Relaxed surfaces of TcLiZn6Mo16O56 (P1)

Miller indices refer to the conventional cell with roughly a = 10.6 Å, b = 10.2 Å, c = 15.4 Å, alpha = 87.3°, beta = 84.5°, gamma = 56.9°. A slab's termination, or an adsorbate's site, needn't be the most stable one. Unless it was free, the lattice is the bulk crystal's, which may come from another functional.

A (010) slab (2 Li, 32 Mo, 112 O, 2 Tc and 12 Zn atoms, net moment 4 μB), relaxed in r2SCAN with the first 84 atoms held:
160
Lattice="10.6226 0 0 1.3519 15.363 0 0 0 32.0387" pbc="T T F"
O 2.897 6.772 11.714
O 10.527 12.264 11.713
O 3.163 13.998 11.706
O 9.087 14.509 11.731
O 4.443 4.522 11.844
O 5.082 12.183 11.91
O 10.319 3.849 12.397
Mo 8.976 5.063 13.177
Mo 9.858 12.842 13.22
Mo 3.818 5.176 13.336
Mo 4.329 12.836 13.346
O 2.326 2.173 13.406
O 7.395 4.525 13.447
O 8.429 9.78 13.389
O 8.145 12.534 13.388
O 2.043 4.956 13.54
O 7.807 1.719 13.603
O 9.092 6.944 13.636
O 3.249 9.481 13.636
O 5.061 1.475 13.717
O 2.752 12.172 13.686
O 4.508 14.663 13.849
O 4.537 6.826 13.9
O 11.13 9.043 13.87
Tc 0.826 3.472 14.029
O 10.509 14.478 13.959
Mo 3.477 1.087 14.23
Li 6.27 2.993 14.208
Mo 9.458 8.641 14.225
Zn 1.653 10.607 14.217
Zn 7.068 11.048 14.213
O 10.496 1.761 14.428
O 5.963 9.367 14.394
O 10.606 11.767 14.366
Mo 8.955 0.869 14.526
O 4.496 4.138 14.501
Mo 4.416 8.574 14.544
O 5.388 12.131 14.543
O 9.988 4.523 14.683
O 1.675 3.349 15.839
O 3.346 1.335 15.944
O 9.147 8.817 15.929
O 7.766 11.103 16.036
O 6.786 3 16.087
O 8.432 0.879 16.179
O 3.917 8.597 16.199
O 1.988 10.462 16.157
O 2.67 6.006 16.975
Mo 2.182 2.731 17.42
Mo 8.145 10.267 17.514
Mo 7.495 2.486 17.56
O 9.162 3.021 17.707
Mo 2.769 10.148 17.675
O 4.402 10.76 17.725
O 3.843 13.525 17.742
O 8.53 5.804 17.78
O 9.343 13.395 17.81
O 3.769 3.259 17.927
O 7.412 8.531 17.917
O 6.531 13.827 17.913
O 1.637 1.006 17.966
O 9.782 10.603 18.012
O 6.944 0.784 18.28
Zn 5.432 12.283 18.382
O 1.148 3.649 18.475
Zn 9.994 4.631 18.513
O 5.767 6.101 18.494
Mo 2.243 6.617 18.488
O 2.508 8.454 18.525
Mo 8.082 14.347 18.545
Mo 7.379 6.819 18.611
O 7.149 11.161 18.639
Zn 10.791 12.252 18.647
O 11.852 13.992 18.613
Mo 2.858 14.621 18.648
O 11.173 6.305 18.735
O 6.671 3.427 18.788
O 1.871 11.187 18.75
Zn 4.975 4.373 19.04
O 3.239 5.739 19.742
O 7.864 6.846 20.263
O 4.872 12.337 20.263
O 8.13 14.071 20.255
O 3.431 14.583 20.28
O 7.701 2.88 7.333
O 2.856 10.608 7.417
O 1.97 2.812 7.666
O 7.813 9.902 7.66
O 8.28 5.988 8.451
Mo 7.9 2.675 8.987
Mo 3.107 10.216 9.036
O 10.097 10.622 9.112
Mo 2.59 2.451 9.19
O 4.296 2.874 9.248
O 3.584 5.661 9.247
Mo 8.435 10.057 9.215
O 4.285 13.19 9.235
O 9.436 13.396 9.201
O 2.558 8.408 9.321
O 7.406 0.902 9.423
O 9.563 3.074 9.435
O 4.796 10.468 9.444
O 1.512 13.902 9.409
O 2.272 0.623 9.592
Zn 11.014 12.246 9.781
O 6.856 3.795 9.863
O 0.819 6.044 9.929
Zn 5.082 4.583 9.974
Mo 7.906 6.558 9.989
O 2.104 11.264 10.038
Mo 3.121 14.248 9.986
Mo 2.445 6.714 10.051
O 8.356 8.359 10.082
O 7.478 11.227 10.118
Zn 5.779 12.158 10.058
O 6.831 14.004 10.08
Mo 8.492 14.541 10.103
O 6.201 6.38 10.272
O 1.753 3.407 10.404
Zn 10.635 4.313 10.482
O 8.923 5.631 11.207
O 9.472 4.613 20.411
O 10.172 12.383 20.496
O 4.57 3.896 20.873
O 9.592 1.627 21.743
Mo 3.276 5.111 21.719
O 5.123 9.314 21.753
Mo 4.146 12.868 21.768
Mo 8.767 5.187 21.896
O 10.498 9.601 21.903
O 2.467 12.359 21.874
Mo 9.288 12.862 21.918
O 1.761 4.418 22.027
O 7.023 4.77 22.01
O 3.267 7.002 22.133
O 7.749 12.039 22.059
Tc 5.606 3.408 22.441
Zn 6.455 10.59 22.362
Li 0.372 2.928 22.453
O 9.345 6.862 22.512
Zn 1.2 10.961 22.475
O 9.34 14.645 22.549
O 4.551 14.499 22.631
O 4.368 1.934 22.797
Mo 3.892 8.601 22.833
Mo 8.473 1.059 22.918
O 7.017 2.172 22.946
O 4.989 11.831 22.898
O 9.502 4.161 23.049
Mo 9.432 8.684 22.981
O 7.813 9.381 22.988
O 2.525 9.71 23.045
O 1.546 1.568 23.082
O 10.333 12.117 23.119
O 4.454 4.746 23.191
Mo 3.068 0.839 23.417
O 4.617 8.355 24.334
O 9.232 1.121 24.416
O 10.061 8.804 24.537
O 3.216 0.684 25.086
